Relaxed structures: I-4 Hg2GeSe4(001) on Amm2 BaTiO3(100)

2 cells of Hg2GeSe4(001) on 4 of BaTiO3(100), with [100] along [001]; the film is strained by −0.8% and −1.0% in the plane and +1.5% along its normal. The learned potential PET-MAD placed the film on the substrate, for up to three pairs of terminations. DFT then relaxed up to 6 Å on each side of the interface, with the rest of the substrate held and the rest of the film rigid, and the same atoms of each slab alone.

The interface (20 Ba, 8 Ge, 16 Hg, 60 O, 32 Se and 20 Ti atoms), relaxed in r2SCAN+rVV10:
156
Lattice="4.024 4.0134 0 -8.0057 8.0268 0 0 0 56" pbc="T T F"
O 0.157 2.098 7.292
O -1.902 4.159 7.293
O 2.112 4.159 7.293
O -3.846 6.111 7.292
O 0.167 6.111 7.292
O -5.905 8.173 7.293
O -1.891 8.173 7.293
O -3.835 10.124 7.292
Ti 1.956 1.95 7.413
Ti -2.047 5.964 7.413
Ti 1.967 5.963 7.413
Ti -2.036 9.977 7.413
Ba -3.994 4.019 9.21
Ba 0.019 4.019 9.21
Ba -7.997 8.033 9.21
Ba -3.984 8.033 9.21
O -1.939 2.068 9.292
O 2.075 2.068 9.292
O -5.942 6.081 9.292
O -1.928 6.081 9.292
Ti 1.951 1.947 11.294
O 0.108 2.064 11.278
O -1.936 4.114 11.279
O 2.077 4.114 11.279
Ti -2.051 5.961 11.294
Ti 1.962 5.961 11.294
O -3.895 6.078 11.278
O 0.118 6.078 11.278
O -5.939 8.127 11.279
O -1.926 8.127 11.279
Ti -2.041 9.974 11.294
O -3.884 10.091 11.278
Ba 0.005 0.005 13.259
O -1.946 2.062 13.259
O 2.067 2.062 13.259
Ba -3.998 4.019 13.259
Ba 0.016 4.019 13.259
O -5.949 6.075 13.259
O -1.936 6.075 13.259
Ba -3.987 8.032 13.259
Ti 1.97 1.965 15.245
O 0.087 2.055 15.245
O -1.947 4.095 15.245
O 2.066 4.095 15.245
Ti -2.032 5.979 15.245
Ti 1.981 5.979 15.245
O -3.916 6.069 15.245
O 0.097 6.069 15.245
O -5.95 8.108 15.245
O -1.937 8.108 15.245
Ti -2.022 9.992 15.245
O -3.905 10.082 15.245
Ba 0.005 0.005 17.231
O -1.946 2.062 17.231
O 2.067 2.062 17.231
Ba -3.998 4.019 17.231
Ba 0.016 4.019 17.231
O -5.949 6.075 17.231
O -1.936 6.075 17.231
Ba -3.987 8.032 17.231
Ti 1.97 1.965 19.217
O 0.087 2.055 19.217
O -1.947 4.095 19.217
O 2.066 4.095 19.217
Ti -2.032 5.979 19.217
Ti 1.981 5.979 19.217
O -3.916 6.069 19.217
O 0.097 6.069 19.217
O -5.95 8.108 19.217
O -1.937 8.108 19.217
Ti -2.022 9.992 19.217
O -3.905 10.082 19.217
Ba -0.01 0.026 21.187
O -1.946 2.062 21.172
Ba -3.976 4.003 21.187
Ba 0.016 4.019 21.186
O -5.957 6.067 21.24
O -1.953 6.093 21.178
Ba -3.982 8.036 21.193
O -5.92 10.072 21.178
Ti -1.988 10.022 23.14
O 0.074 2.041 23.202
O -1.966 4.083 23.201
O 2.061 4.07 23.195
Ti 1.987 5.984 23.231
O -3.956 6.074 23.249
O 0.072 6.061 23.197
O -5.946 8.071 23.241
O -1.929 8.132 23.241
Ti 1.972 1.989 23.251
Ti -2.006 5.98 23.252
O -3.879 10.09 23.25
Ba -0.035 0.043 25.127
O -1.947 2.059 25.075
O 2.069 2.069 25.091
Ba -3.96 3.978 25.131
O -1.923 6.081 25.091
Ba -3.97 8.05 25.111
Ba 0.008 4.01 25.172
O -5.951 6.069 25.337
Hg -5.986 6.056 27.521
Se 1.802 3.959 28.259
Se -1.785 4.175 28.263
Se -2.171 7.664 28.397
Se -5.811 8.473 28.391
Ge 0.011 4.057 29.748
Hg -3.793 3.997 29.899
Hg 3.821 4.111 29.886
Ge -3.994 8.072 29.896
Se -4.307 6.223 31.334
Se -3.682 9.921 31.334
Se -0.264 2.292 31.352
Se 0.282 5.817 31.359
Hg 2.01 2.047 32.692
Hg -1.997 6.061 32.693
Se -2.195 3.766 34.038
Se 2.215 4.351 34.028
Se -6.198 7.78 34.038
Se -1.788 8.364 34.028
Ge -0.004 0.044 35.547
Ge -4.007 4.057 35.547
Hg 0.017 4.055 35.534
Hg -3.985 8.068 35.534
Se 0.272 1.862 37.049
Se -3.731 5.876 37.049
Se -0.259 6.25 37.047
Se -4.262 10.264 37.047
Hg -2.007 2.048 38.437
Hg -6.01 6.061 38.437
Se 1.819 3.766 39.788
Se -1.798 4.351 39.778
Se -2.184 7.78 39.788
Se -5.801 8.364 39.778
Hg 0.007 0.042 41.284
Hg -3.996 4.055 41.284
Ge 0.006 4.057 41.296
Ge -3.997 8.071 41.296
Se -0.27 2.237 42.797
Se 0.282 5.876 42.799
Se -4.273 6.25 42.797
Se -3.721 9.889 42.799
Hg 2.006 2.048 44.187
Hg -1.997 6.061 44.187
Se -2.302 3.762 45.53
Se 2.314 4.356 45.515
Se -6.108 7.793 45.519
Se -1.891 8.35 45.524
Hg 0.011 4.047 46.752
Ge -7.894 7.934 47.046
Ge -4.133 4.184 47.054
Hg -3.997 8.068 47.269
Se 0.446 1.879 48.498
Se -0.437 6.223 48.501
Se -3.907 5.836 48.633
Se -4.115 10.304 48.629
Hg -2.006 2.038 48.762

The strained slab of I-4 Hg2GeSe4(001) alone (8 Ge, 16 Hg and 32 Se atoms), relaxed in r2SCAN+rVV10:
56
Lattice="4.024 4.0134 0 -8.0057 8.0268 0 0 0 34.56" pbc="T T F"
Se 1.793 3.921 7.036
Se -1.773 4.188 7.038
Hg -6 6.065 6.955
Se -2.155 7.623 7.203
Se -5.822 8.52 7.206
Ge 0.011 4.054 8.528
Hg -3.651 3.932 8.745
Hg 3.67 4.177 8.747
Ge -3.989 8.069 8.724
Se -0.243 2.325 10.195
Se 0.266 5.783 10.194
Se -4.303 6.211 10.151
Se -3.684 9.927 10.153
Hg 2.021 2.033 11.545
Hg -2.004 6.059 11.541
Se -2.195 3.76 12.88
Se 2.215 4.345 12.87
Se -6.197 7.773 12.88
Se -1.787 8.358 12.87
Ge -0.004 0.038 14.389
Hg 0.018 4.049 14.377
Ge -4.007 4.051 14.389
Hg -3.985 8.062 14.377
Se 0.272 1.856 15.891
Se -3.731 5.87 15.891
Se -0.259 6.244 15.89
Se -4.262 10.257 15.89
Hg -2.007 2.042 17.28
Hg -6.01 6.055 17.28
Se 1.819 3.76 18.63
Se -1.798 4.345 18.62
Se -2.184 7.773 18.63
Se -5.801 8.358 18.62
Hg 0.007 0.035 20.126
Hg -3.996 4.049 20.126
Ge 0.007 4.051 20.139
Ge -3.996 8.064 20.139
Se -0.27 2.231 21.64
Se 0.282 5.87 21.641
Se -4.272 6.244 21.64
Se -3.72 9.883 21.641
Hg 2.006 2.042 23.029
Hg -1.996 6.055 23.029
Se -2.302 3.756 24.372
Se 2.314 4.35 24.358
Se -6.107 7.786 24.361
Se -1.891 8.344 24.366
Hg 0.012 4.041 25.594
Ge -4.132 4.178 25.896
Ge -7.894 7.928 25.888
Hg -3.997 8.061 26.111
Se 0.447 1.873 27.34
Se -0.437 6.217 27.343
Se -3.907 5.83 27.475
Se -4.115 10.298 27.471
Hg -2.006 2.032 27.605

The interface (20 Ba, 8 Ge, 16 Hg, 60 O, 32 Se and 20 Ti atoms), relaxed in r2SCAN+rVV10:
156
Lattice="4.024 4.0134 0 -8.0057 8.0268 0 0 0 56" pbc="T T F"
O -1.946 2.065 7.488
O 2.068 2.065 7.488
Ba -3.998 4.011 7.535
Ba 0.015 4.011 7.535
O -5.949 6.078 7.488
O -1.935 6.078 7.488
Ba -8.001 8.024 7.535
Ba -3.988 8.024 7.535
O 0.071 2.046 9.394
O -1.955 4.082 9.394
O 2.058 4.082 9.394
Ti -2.019 5.987 9.38
Ti 1.995 5.987 9.38
O -3.932 6.06 9.394
O 0.081 6.06 9.394
O -5.958 8.095 9.394
O -1.945 8.095 9.394
Ti -6.022 10 9.38
Ti -2.008 10 9.38
O -3.921 10.073 9.394
O -1.947 2.062 11.422
O 2.067 2.062 11.422
Ba -3.997 4.017 11.431
Ba 0.017 4.017 11.431
O -5.95 6.075 11.422
O -1.936 6.076 11.422
Ba -8 8.03 11.431
Ba -3.986 8.03 11.431
Ti 1.97 1.965 13.393
O 0.087 2.055 13.393
O -1.947 4.095 13.393
O 2.066 4.095 13.393
Ti -2.032 5.979 13.393
Ti 1.981 5.979 13.393
O -3.916 6.069 13.393
O 0.097 6.069 13.393
O -5.95 8.108 13.393
O -1.937 8.108 13.393
Ti -2.022 9.992 13.393
O -3.905 10.082 13.393
Ba 0.005 0.005 15.378
O -1.946 2.062 15.378
O 2.067 2.062 15.378
Ba -3.998 4.019 15.378
Ba 0.016 4.019 15.378
O -5.949 6.075 15.378
O -1.936 6.075 15.378
Ba -3.987 8.032 15.378
Ti 1.97 1.965 17.364
O 0.087 2.055 17.364
O -1.947 4.095 17.364
O 2.066 4.095 17.364
Ti -2.032 5.979 17.364
Ti 1.981 5.979 17.364
O -3.916 6.069 17.364
O 0.097 6.069 17.364
O -5.95 8.108 17.364
O -1.937 8.108 17.364
Ti -2.022 9.992 17.364
O -3.905 10.082 17.364
Ba 0.005 0.005 19.35
O -1.946 2.062 19.35
O 2.067 2.062 19.35
Ba -3.998 4.019 19.35
Ba 0.016 4.019 19.35
O -5.949 6.075 19.35
O -1.936 6.075 19.35
Ba -3.987 8.032 19.35
O 0.1 2.056 21.339
O -1.948 4.105 21.333
O 2.066 4.104 21.325
Ti -2.048 5.957 21.323
Ti 1.952 5.958 21.328
O -3.9 6.081 21.337
O 0.103 6.071 21.322
O -5.935 8.121 21.326
O -1.924 8.133 21.334
Ti -6.05 9.973 21.328
Ti -2.031 9.986 21.299
O -3.883 10.093 21.326
O -1.974 2.046 23.329
O -5.938 6.108 23.318
O -1.908 6.081 23.321
O -5.916 10.091 23.32
Ba 0.002 3.992 23.372
Ba 4.007 4.029 23.362
Ba 0.014 8.021 23.401
Ba -3.943 8.06 23.398
Ti 1.915 1.956 25.236
O -1.943 4.097 25.238
Ti -2.046 5.883 25.212
Ti 1.93 5.902 25.248
Ti -6.054 6.121 25.176
O 0.135 2.037 25.267
O 2.07 4.1 25.254
O -3.835 6.111 25.296
O -5.891 8.135 25.256
O -1.867 8.21 25.316
O -3.814 10.146 25.336
O 0.124 6.065 25.373
Hg -1.767 8.205 27.571
Se 2.086 2.38 28.01
Se -1.638 2.501 28.009
Se -1.896 5.778 28.192
Se -5.646 6.65 28.205
Ge 0.221 2.117 29.387
Ge -3.794 6.139 29.633
Hg 0.528 5.986 29.7
Hg -3.962 10.075 29.679
Se -0.084 0.36 31.004
Se 0.453 3.812 31.099
Se -4.119 4.286 31.057
Se -3.492 7.945 31.141
Hg -1.831 4.126 32.422
Hg -5.871 8.14 32.422
Se 2.397 2.412 33.762
Se 2.011 5.841 33.772
Se -1.606 6.425 33.762
Se -1.992 9.854 33.772
Hg 0.199 2.116 35.269
Hg -3.804 6.129 35.269
Ge 0.199 6.132 35.281
Ge -3.804 10.145 35.281
Se -3.55 3.937 36.783
Se -0.078 4.311 36.782
Se -7.552 7.95 36.783
Se -4.08 8.325 36.782
Hg 2.198 4.122 38.172
Hg -1.804 8.136 38.172
Se -1.617 2.412 39.512
Se -2.003 5.841 39.522
Se -5.619 6.425 39.512
Se -6.005 9.854 39.522
Ge 0.188 2.118 41.03
Ge -3.815 6.132 41.03
Hg 0.21 6.129 41.018
Hg -3.793 10.143 41.018
Se -0.088 0.298 42.531
Se 0.464 3.937 42.533
Se -4.091 4.311 42.531
Se -3.539 7.95 42.533
Hg -1.815 4.122 43.921
Hg -5.818 8.136 43.921
Se -5.51 10.444 45.25
Se 1.904 5.837 45.264
Se -1.709 6.411 45.258
Se -1.902 9.867 45.253
Hg 0.193 2.108 46.486
Ge 0.073 6.258 46.788
Ge -3.688 10.009 46.78
Hg -3.816 6.129 47.003
Se -0.256 4.284 48.235
Se -7.378 7.967 48.232
Se -3.725 3.897 48.367
Se -3.933 8.365 48.363
Hg 2.2 4.112 48.496
